Relaxed structures: Pnma Co2Si(100) on Ia-3 In2O3(100)

4 cells of Co2Si(100) on 1 of In2O3(100), with [02-1] along [001]; the film is strained by +2.8% and −1.9% in the plane and +0.0% along its normal. The learned potential PET-MAD placed the film on the substrate, for up to three pairs of terminations. DFT then relaxed up to 6 Å on each side of the interface, with the rest of the substrate held and the rest of the film rigid, and the same atoms of each slab alone.

The interface (Co80In64O96Si40), relaxed in r2SCAN+rVV10:
280
Lattice="10.1503 0 0 0 10.1503 0 0 0 48" pbc="T T F"
O 6.409 3.886 7.352
O 8.836 6.259 7.351
In 5.575 2.577 8.56
In 7.619 5.078 8.584
In 9.663 7.572 8.561
In 2.544 0 9.113
O 3.721 1.761 9.254
O 1.368 8.387 9.252
O 6.556 1.081 9.619
O 8.963 3.626 9.595
O 6.267 6.527 9.591
O 8.681 9.07 9.615
O 1.162 1.143 10.099
O 3.92 9.009 10.104
O 6.185 3.774 10.202
O 9.039 6.376 10.199
In 7.704 2.471 10.864
In 7.526 7.684 10.862
In 5.189 0.315 10.966
In 2.545 2.448 11.015
In 9.93 4.764 11.047
In 5.3 5.39 11.044
In 2.536 7.704 11.016
In 10.041 9.839 10.965
O 3.901 3.886 11.879
O 1.177 6.267 11.881
O 9.044 1.218 11.965
O 6.186 8.935 11.966
O 1.169 3.529 12.219
O 3.909 6.622 12.219
O 3.561 1.08 12.271
O 1.516 9.072 12.271
O 6.309 1.545 12.423
O 8.54 3.906 12.398
O 6.691 6.246 12.397
O 8.921 8.608 12.422
In 2.538 5.075 13.127
In 7.613 0.001 13.182
In 4.769 2.532 13.485
In 9.796 2.534 13.502
In 0.306 7.62 13.486
In 5.43 7.617 13.501
In 2.538 0 13.845
In 7.613 5.076 13.875
O 1.201 1.568 14.603
O 6.276 3.507 14.603
O 8.949 6.643 14.603
O 3.874 8.582 14.603
O 8.582 1.111 14.693
O 3.507 3.964 14.693
O 1.568 6.186 14.693
O 6.643 9.04 14.693
O 3.964 1.201 15.06
O 9.04 3.874 15.06
O 6.186 6.276 15.06
O 1.111 8.949 15.06
In 0 0.34 16.03
In 2.538 2.538 16.03
In 7.613 2.538 16.03
In 5.075 4.735 16.03
In 0 5.415 16.03
In 2.538 7.613 16.03
In 7.613 7.613 16.03
In 5.075 9.81 16.03
O 6.186 1.201 17
O 1.111 3.874 17
O 3.964 6.276 17
O 9.04 8.949 17
O 1.568 1.111 17.367
O 6.643 3.964 17.367
O 8.582 6.186 17.367
O 3.507 9.04 17.367
O 8.949 1.568 17.457
O 3.874 3.507 17.457
O 1.201 6.643 17.457
O 6.276 8.582 17.457
In 7.613 0 18.227
In 2.538 5.075 18.227
In 0.34 2.538 18.568
In 5.415 2.538 18.568
In 4.735 7.613 18.568
In 9.81 7.613 18.568
In 2.538 0 18.908
In 7.613 5.075 18.908
O 3.874 1.568 19.678
O 8.949 3.507 19.678
O 6.276 6.643 19.678
O 1.201 8.582 19.678
O 6.643 1.111 19.768
O 1.568 3.964 19.768
O 3.507 6.186 19.768
O 8.582 9.04 19.768
O 1.111 1.201 20.136
O 6.186 3.874 20.136
O 9.04 6.276 20.136
O 3.964 8.949 20.136
In 5.075 0.34 21.105
In 2.538 2.538 21.105
In 7.613 2.538 21.105
In 0 4.735 21.105
In 5.075 5.415 21.105
In 2.538 7.613 21.105
In 7.613 7.613 21.105
In 0 9.81 21.105
O 9.04 1.201 22.075
O 3.964 3.874 22.075
O 1.111 6.276 22.075
O 6.186 8.949 22.075
O 3.507 1.111 22.442
O 8.582 3.964 22.442
O 6.643 6.186 22.442
O 1.568 9.04 22.442
O 6.276 1.568 22.532
O 1.201 3.507 22.532
O 3.874 6.643 22.532
O 8.949 8.582 22.532
In 2.531 5.083 23.298
In 7.611 10.126 23.268
In 4.718 2.529 23.594
In 9.845 2.501 23.634
In 0.337 7.615 23.631
In 5.392 7.624 23.681
In 7.608 5.102 23.97
In 2.532 10.122 23.977
O 8.633 1.036 24.785
O 1.222 1.512 24.777
O 6.238 3.535 24.781
O 3.473 3.896 24.8
O 1.568 6.224 24.823
O 6.666 9.016 24.812
O 8.942 6.66 24.853
O 3.825 8.587 24.881
O 4.001 1.171 25.157
O 8.962 3.862 25.188
O 1.032 8.945 25.225
O 6.214 6.279 25.254
In 7.538 2.396 25.987
In 4.982 4.752 26.048
In 0.046 5.341 26.042
In 2.646 2.404 26.202
In 7.692 7.692 26.249
In 5.07 9.841 26.167
In 0.018 0.323 26.251
In 2.334 7.711 26.358
O 1.167 3.743 26.883
O 3.765 6.209 26.918
O 6.195 1.241 27.085
O 8.892 1.677 27.405
O 6.268 8.684 27.436
O 9.042 9.02 27.431
O 1.635 1.089 27.579
O 4.056 3.532 27.565
O 0.813 6.557 27.582
O 3.41 8.718 27.916
In 2.434 5.002 28.088
In 5.019 7.305 28.335
In 7.496 0.19 28.398
In 0.178 2.633 28.541
O 0.663 4.632 29.281
Co 9.816 6.202 29.276
Co 9.45 8.731 29.344
Co 2.008 1.018 29.434
Co 4.492 3.548 29.409
Co 7.119 6.209 29.423
O 2.847 6.466 29.574
Co 2.698 8.394 29.796
Co 5.12 0.61 29.977
Co 7.718 3.033 29.993
Co 9.484 1.26 30.611
Co 1.807 3.779 30.581
Si 6.107 4.622 30.584
Co 4.543 6.369 30.598
Co 6.902 8.912 30.579
Si 0.952 9.698 30.63
Si 3.478 2.145 30.697
Si 8.519 7.301 30.733
Si 7.31 0.903 31.056
Si 2.325 5.924 31.144
Si 4.774 8.566 31.053
Co 0.625 7.543 31.214
Co 3.164 0.006 31.35
Co 5.69 2.504 31.347
Si 9.847 3.361 31.261
Co 8.315 5.06 31.256
Co 3.96 4.229 31.814
Co 6.539 6.733 31.846
Co 9.059 9.31 31.831
Co 1.45 1.659 31.864
Co 2.993 7.782 32.246
Co 5.525 0.165 32.292
Co 8.009 2.673 32.318
Co 0.487 5.212 32.284
Co 6.315 4.439 32.91
Co 8.875 6.962 32.935
Co 1.235 9.479 32.917
Si 9.727 1.006 33.016
Co 3.777 1.899 32.974
Si 2.111 3.553 33.005
Si 4.652 6.097 33.002
Si 7.194 8.619 32.989
Si 8.462 4.827 33.526
Si 0.866 7.341 33.499
Co 7.589 0.607 33.638
Si 5.909 2.3 33.589
Co 10.12 3.147 33.647
Co 2.529 5.693 33.647
Co 5.053 8.236 33.629
Si 3.371 9.903 33.578
Co 4.246 3.975 34.249
Co 6.786 6.494 34.247
Co 9.328 9.027 34.249
Co 1.7 1.413 34.257
Co 5.226 0.44 34.679
Co 7.758 2.994 34.684
Co 0.143 5.528 34.676
Co 2.677 8.053 34.669
Co 9.504 1.243 35.297
Co 1.891 3.78 35.297
Co 4.429 6.318 35.297
Co 6.966 8.855 35.297
Si 3.561 2.104 35.417
Si 6.099 4.642 35.417
Si 8.636 7.179 35.417
Si 1.024 9.717 35.417
Si 7.367 0.841 35.905
Si 9.905 3.379 35.905
Si 2.292 5.916 35.905
Si 4.83 8.454 35.905
Co 5.696 2.507 36.042
Co 8.234 5.045 36.042
Co 0.621 7.582 36.042
Co 3.159 10.12 36.042
Co 1.436 1.695 36.654
Co 3.973 4.233 36.654
Co 6.511 6.77 36.654
Co 9.048 9.308 36.654
Co 5.52 0.15 37.05
Co 8.057 2.687 37.05
Co 0.445 5.225 37.05
Co 2.982 7.763 37.05
Co 3.798 1.869 37.693
Co 6.336 4.407 37.693
Co 8.874 6.944 37.693
Co 1.261 9.482 37.693
Si 9.745 0.999 37.75
Si 2.133 3.536 37.75
Si 4.67 6.074 37.75
Si 7.208 8.612 37.75
Si 5.913 2.293 38.331
Si 8.451 4.831 38.331
Si 0.838 7.368 38.331
Si 3.376 9.906 38.331
Co 7.604 0.603 38.35
Co 10.142 3.14 38.35
Co 2.529 5.678 38.35
Co 5.066 8.215 38.35
Co 1.69 1.439 39.083
Co 4.228 3.977 39.083
Co 6.765 6.515 39.083
Co 9.303 9.052 39.083
Co 5.293 0.375 39.457
Co 7.83 2.913 39.457
Co 0.218 5.45 39.457
Co 2.755 7.988 39.457
Co 9.501 1.245 39.968
Co 1.888 3.783 39.968
Co 4.426 6.321 39.968
Co 6.963 8.858 39.968
Si 3.59 2.078 40.087
Si 6.128 4.616 40.087
Si 8.665 7.154 40.087
Si 1.052 9.691 40.087
Si 7.319 0.889 40.571
Si 9.857 3.426 40.571
Si 2.244 5.964 40.571
Si 4.782 8.501 40.571
Co 5.721 2.486 40.658
Co 8.259 5.024 40.658
Co 0.646 7.561 40.658
Co 3.183 10.099 40.658
